Relaxed surfaces of CaV2O6 (C2/m)

Miller indices refer to the conventional cell with roughly a = 10.1 Å, b = 3.7 Å, c = 7.0 Å, beta = 104.8°. A slab's termination, or an adsorbate's site, needn't be the most stable one. Unless it was free, the lattice is the bulk crystal's, which may come from another functional.

A (111) slab (4 Ca, 24 O and 8 V atoms), relaxed in r2SCAN:
36
Lattice="5.3745 0 0 -0.3354 7.9983 0 0 0 26.0434" pbc="T T F"
O 4.097 5.863 7.54
O 2.624 0.125 7.816
O 2.71 3.497 7.835
V 3.531 7.246 8.445
Ca 1.247 1.88 8.537
V 3.706 4.441 8.717
O 5.128 3.648 8.882
O 5.051 0.276 9.084
O 3.07 6.145 9.748
O 2.899 3.926 10.484
O 1.726 1.498 10.759
O 0.8 6.09 11.198
V 2.318 5.558 11.42
Ca 5.332 0.044 11.477
V 2.607 2.563 11.723
O 4.079 1.931 11.969
O 3.215 6.656 12.313
O 2.128 4.229 12.698
O 1.681 2.065 13.346
O 0.259 7.636 13.731
O 5.104 4.363 14.074
V 1.202 3.731 14.32
V 1.491 0.736 14.624
Ca 3.851 6.249 14.567
O 3.009 0.203 14.845
O 2.082 4.796 15.284
O 0.909 2.368 15.559
O 0.739 0.149 16.296
O 4.132 6.017 16.96
O 4.055 2.646 17.162
V 0.102 1.853 17.326
Ca 2.561 4.413 17.506
V -0.058 7.046 17.599
O 1.099 2.796 18.208
O 1.185 6.169 18.227
O 5.087 0.431 18.503

A (20-1) slab (3 Ca, 18 O and 6 V atoms), relaxed in r2SCAN:
27
Lattice="3.6363 0 0 1.8182 7.721 0 0 0 29.0835" pbc="T T F"
O 3.636 5.638 7.578
V 3.636 5.169 9.08
O 3.636 3.453 9.155
O 1.818 5.382 9.655
Ca 1.818 2.342 9.982
O 3.636 6.692 10.376
O 3.636 0.907 10.458
V 1.818 6.976 10.818
O 1.818 3.294 12.059
O 1.818 6.766 12.43
V 1.818 2.976 13.65
O 1.818 1.32 13.874
O 3.636 3.268 14.114
Ca 0 0 14.542
O 1.818 4.453 14.969
O 3.636 6.401 15.209
V 3.636 4.745 15.433
O 3.636 0.955 16.654
O 3.636 4.427 17.025
V 3.636 0.745 18.265
O 1.818 6.814 18.625
O 1.818 1.029 18.708
Ca 3.636 5.379 19.102
O 3.636 2.339 19.429
O 1.818 4.268 19.929
V 1.818 2.552 20.004
O 1.818 2.083 21.506

A (110) slab (4 Ca, 24 O and 8 V atoms), relaxed in r2SCAN:
36
Lattice="5.3745 0 0 -1.5656 6.9579 0 0 0 27.7086" pbc="T T F"
O 1.792 1.167 7.453
O 2.302 4.075 7.87
O 4.286 1.848 8.234
V 2.714 2.339 8.152
Ca 0.22 0 8.698
O -0.018 5.033 8.965
V 1.453 4.526 9.448
O 2.025 2.591 9.772
O 2.317 5.885 9.916
O 0.577 0.689 10.909
O 0.958 3.95 11.3
V 1.427 2.021 11.489
O 2.859 1.533 12.074
Ca 2.65 6.621 12.15
O 3.91 4.708 12.384
V 0.029 4.317 12.878
O 0.455 2.385 13.011
O 0.83 5.713 13.347
O 4.663 0.415 14.361
O -0.337 3.743 14.698
V 0.09 1.811 14.831
O 1.583 1.419 15.324
O 2.634 4.594 15.635
Ca 1.277 6.464 15.558
V 4.066 4.107 16.22
O 4.535 2.178 16.409
O -0.459 5.439 16.799
O 3.176 0.242 17.793
O 3.468 3.536 17.937
V 4.04 1.602 18.261
O 0.136 1.094 18.744
Ca -0.102 6.127 19.01
O 1.207 4.279 19.475
V 2.779 3.788 19.557
O 3.191 2.053 19.838
O 3.701 4.96 20.255

A (401) slab (10 Ca, 60 O and 20 V atoms), relaxed in r2SCAN with the first 36 atoms held:
90
Lattice="7.2726 0 0 -1.8182 16.2076 0 0 0 25.8404" pbc="T T F"
V 1.818 12.883 11.008
V 5.454 12.883 11.008
O 0 13.435 11.015
O 3.636 13.435 11.015
O 0 9.287 11.158
O 3.636 9.287 11.158
O 1.818 0.299 11.644
O 5.454 0.299 11.644
Ca 1.818 2.617 11.838
Ca 5.454 2.617 11.838
O 1.818 4.934 12.032
O 5.454 4.934 12.032
O 1.818 12.153 12.518
O 5.454 12.153 12.518
O 1.818 8.005 12.661
O 5.454 8.005 12.661
V 0 8.558 12.668
V 3.636 8.558 12.668
V 1.818 6.087 13.172
V 5.454 6.087 13.172
O 0 6.64 13.179
O 3.636 6.64 13.179
O 0 2.492 13.322
O 3.636 2.492 13.322
O 0 9.711 13.809
O 3.636 9.711 13.809
Ca 0 12.029 14.002
Ca 3.636 12.029 14.002
O 0 14.346 14.196
O 3.636 14.346 14.196
O 1.818 5.358 14.683
O 5.454 5.358 14.683
O 1.818 1.21 14.825
O 5.454 1.21 14.825
V 0 1.762 14.832
V 3.636 1.762 14.832
O 0 3.119 7.47
O 3.638 2.926 7.725
O 1.826 7.983 7.934
O 5.448 7.984 7.933
Ca 0 1.08 8.393
O 3.637 5.943 8.449
O 0 5.983 8.47
V 1.839 6.529 8.742
V 5.434 6.531 8.742
V 0.001 4.027 8.822
V 3.637 3.947 8.937
O 1.793 4.489 8.974
O 5.481 4.49 8.976
O -0.089 16.068 9.011
O 3.725 16.068 9.011
Ca 1.819 9.35 9.807
Ca 5.453 9.355 9.805
O 1.819 11.695 9.877
O 5.454 11.703 9.866
O 0 2.793 10.071
O 1.851 7.081 10.262
O 5.423 7.083 10.262
O 3.637 3.042 10.387
O 1.818 14.779 10.479
V 0.014 15.351 10.497
V 3.622 15.351 10.497
O 5.454 14.777 10.551
V 0.014 15.502 15.344
V 3.623 15.502 15.344
O 5.455 16.075 15.29
O 1.818 16.073 15.361
O 1.818 11.604 15.454
O 0.032 7.562 15.578
O 3.603 7.564 15.578
O 5.454 11.852 15.769
O 0 2.942 15.974
O 3.636 2.95 15.964
Ca 0.001 5.29 16.035
Ca 3.635 5.295 16.033
O -0.089 14.785 16.829
O 3.726 14.785 16.829
O -0.026 10.155 16.864
O 3.662 10.156 16.866
V 1.817 10.698 16.903
V 5.454 10.618 17.019
V 0.02 8.115 17.098
V 3.615 8.116 17.099
O 1.817 8.703 17.391
O 5.454 8.662 17.37
Ca 5.455 13.565 17.447
O 0.007 6.661 17.907
O 3.629 6.662 17.907
O 1.816 11.719 18.115
O 5.455 11.526 18.371

A (312) slab (6 Ca, 36 O and 12 V atoms), relaxed in r2SCAN with the first 20 atoms held:
54
Lattice="7.4384 0 0 -3.2367 9.279 0 0 0 27.3201" pbc="T T F"
O 0.292 6.473 11.756
O -0.862 4.449 11.869
O -2.309 7.207 12.233
O 2.049 8.391 12.419
V 5.442 3.135 12.641
Ca 0 0 12.736
V -1.24 6.144 12.831
O 2.153 0.888 13.054
O 6.51 2.072 13.239
O 5.064 4.83 13.603
O 3.91 2.806 13.717
O 2.463 5.564 14.081
O -0.617 6.749 14.267
V 2.775 1.492 14.489
Ca 1.535 7.636 14.584
V 3.532 4.501 14.679
O 3.688 8.524 14.901
O 3.844 0.43 15.087
O 2.398 3.187 15.451
O 1.243 1.164 15.565
O 2.647 6.393 7.528
O -2.862 8.205 8.325
O 6.428 1.522 8.425
V 3.443 6.715 8.849
O 4.493 5.443 9.139
V 7.116 0.234 9.213
Ca 5.733 3.572 9.297
O 0.39 4.201 9.456
O 2.669 8.404 9.836
O 2.05 6.18 10.218
O 0.587 0.79 10.544
O 0.185 8.857 10.503
V 0.923 4.854 10.864
Ca 2.639 1.671 11.016
V 1.338 7.826 11.02
O 4.813 2.552 11.17
O 1.908 3.763 11.579
O -0.373 3.873 15.741
O 4.161 5.084 16.15
Ca -1.104 5.965 16.305
V -3.039 9.09 16.3
V 0.612 2.783 16.456
O 0.949 6.847 16.776
O -1.886 8.058 16.817
O 6.924 1.457 17.102
O 3.068 8.512 17.484
O 1.145 3.435 17.864
Ca 3.241 4.065 18.023
V 1.858 7.402 18.107
O 4.481 2.193 18.181
V 5.531 0.922 18.471
O 2.546 6.115 18.896
O 1.161 8.71 18.995
O 6.327 1.244 19.792

A (10-1) slab (4 Ca, 24 O and 8 V atoms), relaxed in r2SCAN:
36
Lattice="3.6363 0 0 0 10.9326 0 0 0 26.5752" pbc="T T F"
O 0 7.696 7.399
O 1.818 4.192 7.701
V 1.818 7.934 7.943
O 1.818 1.529 8.164
O 1.818 9.602 8.163
Ca 0 0.162 8.49
V 1.818 3.105 8.846
O 1.818 7.279 9.418
O 0 3.025 9.453
O 0 0.027 10.741
O 1.818 3.886 10.685
V 0 3.899 11.23
Ca 1.818 6.959 11.717
O 0 8.461 11.723
O 0 5.503 11.752
V 0 10.078 12.114
O 0 2.936 12.534
O 1.818 10.226 12.633
O 0 10.842 13.943
O 1.818 7.2 14.041
V 1.818 0.058 14.461
O 1.818 4.633 14.824
O 1.818 1.675 14.852
Ca 0 3.177 14.858
V 1.818 6.237 15.345
O 1.818 10.109 15.834
O 0 6.25 15.89
O 1.818 7.111 17.122
O 0 2.857 17.157
V 0 7.031 17.729
Ca 1.818 9.974 18.085
O 0 0.534 18.412
O 0 8.607 18.411
V 0 2.202 18.632
O 0 5.944 18.874
O 1.818 2.44 19.177

A (001) slab (2 Ca, 12 O and 4 V atoms), relaxed in r2SCAN:
18
Lattice="3.6363 0 0 -1.8182 5.0576 0 0 0 27.453" pbc="T T F"
O 1.818 3.227 7.425
V 0 2.973 7.976
O 0 1.415 8.41
O 0 3.853 9.394
Ca 1.818 5.051 10.253
O 1.818 1.195 11.136
O 1.818 3.687 12.137
V 1.818 2.116 12.538
O 0 1.824 13.007
O 1.818 1.57 14.446
V 0 1.278 14.915
O 1.818 4.764 15.316
O 0 2.199 16.317
Ca 1.818 3.4 17.2
O 0 4.599 18.059
O 1.818 1.979 19.043
V 1.818 0.421 19.477
O 0 0.167 20.028

A (31-1) slab (5 Ca, 30 O and 10 V atoms), relaxed in r2SCAN:
45
Lattice="7.4384 0 0 -3.7976 7.0473 0 0 0 26.9792" pbc="T T F"
O 5.208 3.89 7.704
O 0.373 3.092 7.801
O 7.159 0.234 7.902
V 0.507 1.519 8.608
Ca 1.674 6.03 8.708
V -1.063 3.828 8.772
O -0.461 5.387 9.086
O 1.934 1.089 9.308
O -0.634 2.146 9.826
O 2.541 4.377 9.919
O 5.187 3.713 10.384
O 4.903 0.405 10.476
Ca -1.126 6.652 10.922
V 5.418 1.889 11.1
V 3.598 4.316 11.154
O 4.106 5.883 11.478
O 3.841 2.476 11.868
O 6.338 1.673 12.415
O -0.12 5.056 12.378
O 2.46 4.138 12.701
O 2.09 0.811 12.873
V 2.713 2.273 13.397
Ca 0 0 13.49
V 0.928 4.774 13.582
O 1.551 6.236 14.106
O 1.181 2.909 14.278
O 3.761 1.991 14.601
O -2.698 5.375 14.565
O -0.2 4.572 15.112
O -0.465 1.164 15.502
V 0.043 2.731 15.826
V -1.777 5.159 15.879
Ca 4.767 0.396 16.058
O -1.262 6.642 16.503
O -1.546 3.334 16.595
O 1.1 2.67 17.061
O 4.275 4.901 17.154
O 1.707 5.958 17.671
O 4.102 1.66 17.893
V 4.704 3.219 18.207
Ca 1.967 1.017 18.271
V 3.134 5.528 18.371
O -3.518 6.813 19.078
O 3.268 3.955 19.178
O -1.567 3.158 19.275
